Relaxed structures from a DFT study of gaseous SnCp; name: (cyclopentadienyl)tin

They can include metastable forms and fragments. An ion may have rearranged or come apart. Learned potentials proposed many of the starting structures.

The neutral form of SnCp (5 C, 5 H and 1 Sn atoms, doublet), relaxed in ωB97X-D3(BJ):
11
pbc="F F F"
Sn 0.288 -0.952 -1.998
C -0.136 0.964 -0.645
C 1.074 0.531 -0.027
C 0.739 -0.479 0.921
C -0.624 -0.726 0.841
C -1.181 0.125 -0.157
H -0.252 1.814 -1.302
H 2.043 0.992 -0.159
H 1.448 -1.009 1.542
H -1.169 -1.483 1.388
H -2.229 0.222 -0.406

The cation of SnCp (5 C, 5 H and 1 Sn atoms, charge +1, singlet), relaxed in ωB97X-D3(BJ):
11
pbc="F F F"
Sn 1.324 -0.021 1.389
C 0.751 0.055 -0.965
C 0.174 -1.132 -0.432
C -0.816 -0.752 0.517
C -0.851 0.67 0.571
C 0.118 1.169 -0.345
H 1.518 0.102 -1.726
H 0.425 -2.144 -0.717
H -1.449 -1.424 1.08
H -1.514 1.267 1.181
H 0.32 2.21 -0.553

The anion of SnCp (5 C, 5 H and 1 Sn atoms, charge -1, triplet), relaxed in ωB97X-D3(BJ):
11
pbc="F F F"
Sn 0.058 -2.494 -0.927
C 0.566 0.436 -0.954
C -0.628 1.025 -0.567
C -0.974 0.537 0.727
C 0.006 -0.353 1.138
C 0.977 -0.469 0.085
H 1.089 0.589 -1.889
H -1.229 1.695 -1.17
H -1.882 0.775 1.27
H 0.03 -0.904 2.07
H 1.988 -0.838 0.216
